Relaxed crystal structures

ZrFe6Ge6 (P6/mmm), relaxed in PBE:
{"group": "P6/mmm", "cell": {"a": 5.069, "c": 8.091}, "sites": [["Zr", "1a", 0, 0, 0], ["Fe", "6i", 0.5, 0, 0.2498], ["Ge", "2c", "1/3", "2/3", 0], ["Ge", "2d", "1/3", "2/3", 0.5], ["Ge", "2e", 0, 0, 0.3405]]}

ScMn6Ge6 (P6/mmm), relaxed in PBE:
{"group": "P6/mmm", "cell": {"a": 5.134, "c": 8.066}, "sites": [["Sc", "1a", 0, 0, 0], ["Mn", "6i", 0.5, 0, 0.2493], ["Ge", "2c", "1/3", "2/3", 0], ["Ge", "2d", "1/3", "2/3", 0.5], ["Ge", "2e", 0, 0, 0.339]]}

LiMn6Ge6 (P6/mmm), relaxed in PBE:
{"group": "P6/mmm", "cell": {"a": 5.148, "c": 8.038}, "sites": [["Li", "1a", 0, 0, 0], ["Mn", "6i", 0.5, 0, 0.2494], ["Ge", "2c", "1/3", "2/3", 0], ["Ge", "2d", "1/3", "2/3", 0.5], ["Ge", "2e", 0, 0, 0.3279]]}

NaMn6Ge6 (P6/mmm), relaxed in PBE:
{"group": "P6/mmm", "cell": {"a": 5.189, "c": 8.094}, "sites": [["Na", "1a", 0, 0, 0], ["Mn", "6i", 0.5, 0, 0.2509], ["Ge", "2c", "1/3", "2/3", 0], ["Ge", "2d", "1/3", "2/3", 0.5], ["Ge", "2e", 0, 0, 0.338]]}

LiMn6Ge4Si2 (P6/mmm), relaxed in PBE:
{"group": "P6/mmm", "cell": {"a": 5.112, "c": 7.898}, "sites": [["Li", "1a", 0, 0, 0], ["Mn", "6i", 0.5, 0, 0.2554], ["Ge", "2c", "1/3", "2/3", 0], ["Si", "2d", "1/3", "2/3", 0.5], ["Ge", "2e", 0, 0, 0.3318]]}

TiMn6Ga2Ge4 (P6/mmm), relaxed in PBE:
{"group": "P6/mmm", "cell": {"a": 5.075, "c": 8.177}, "sites": [["Ti", "1a", 0, 0, 0], ["Mn", "6i", 0.5, 0, 0.2518], ["Ga", "2c", "1/3", "2/3", 0], ["Ge", "2d", "1/3", "2/3", 0.5], ["Ge", "2e", 0, 0, 0.3274]]}

HfMn6Ga2Ge4 (P6/mmm), relaxed in PBE:
{"group": "P6/mmm", "cell": {"a": 5.1, "c": 8.176}, "sites": [["Hf", "1a", 0, 0, 0], ["Mn", "6i", 0.5, 0, 0.2519], ["Ga", "2c", "1/3", "2/3", 0], ["Ge", "2d", "1/3", "2/3", 0.5], ["Ge", "2e", 0, 0, 0.3369]]}

NbMn6Ga2Ge4 (P6/mmm), relaxed in PBE:
{"group": "P6/mmm", "cell": {"a": 5.071, "c": 8.204}, "sites": [["Nb", "1a", 0, 0, 0], ["Mn", "6i", 0.5, 0, 0.2517], ["Ga", "2c", "1/3", "2/3", 0], ["Ge", "2d", "1/3", "2/3", 0.5], ["Ge", "2e", 0, 0, 0.3246]]}
